Relaxed structures from a DFT study of gaseous MoCl2(CO)2; name: dicarbonyldichloromolybdenum

They can include metastable forms and fragments. An ion may have rearranged or come apart. Learned potentials proposed many of the starting structures.

The neutral form of MoCl2(CO)2 (2 C, 2 Cl, 1 Mo and 2 O atoms, triplet), relaxed in ωB97X-D3(BJ):
7
pbc="F F F"
Mo -0.537 0.582 0.21
Cl -0.761 2.115 -1.462
Cl -1.379 0.199 2.294
C 1.392 0.301 0.384
O 2.514 0.126 0.478
C -0.602 -1.156 -0.69
O -0.627 -2.168 -1.213

The cation of MoCl2(CO)2 (2 C, 2 Cl, 1 Mo and 2 O atoms, charge +1, doublet), relaxed in ωB97X-D3(BJ):
7
pbc="F F F"
Mo -0.459 0.514 0.142
Cl -0.8 2.005 -1.413
Cl -1.459 0.445 2.078
C 1.57 0.37 0.466
O 2.673 0.33 0.661
C -0.68 -1.333 -0.727
O -0.845 -2.332 -1.207

The anion of MoCl2(CO)2 (2 C, 2 Cl, 1 Mo and 2 O atoms, charge -1, doublet), relaxed in ωB97X-D3(BJ):
7
pbc="F F F"
Mo -0.207 0.841 -0.006
Cl 0.525 1.958 -1.974
Cl -1.388 1.504 1.947
C 1.153 -0.358 0.521
O 1.956 -1.147 0.825
C -0.849 -0.86 -0.512
O -1.191 -1.938 -0.8
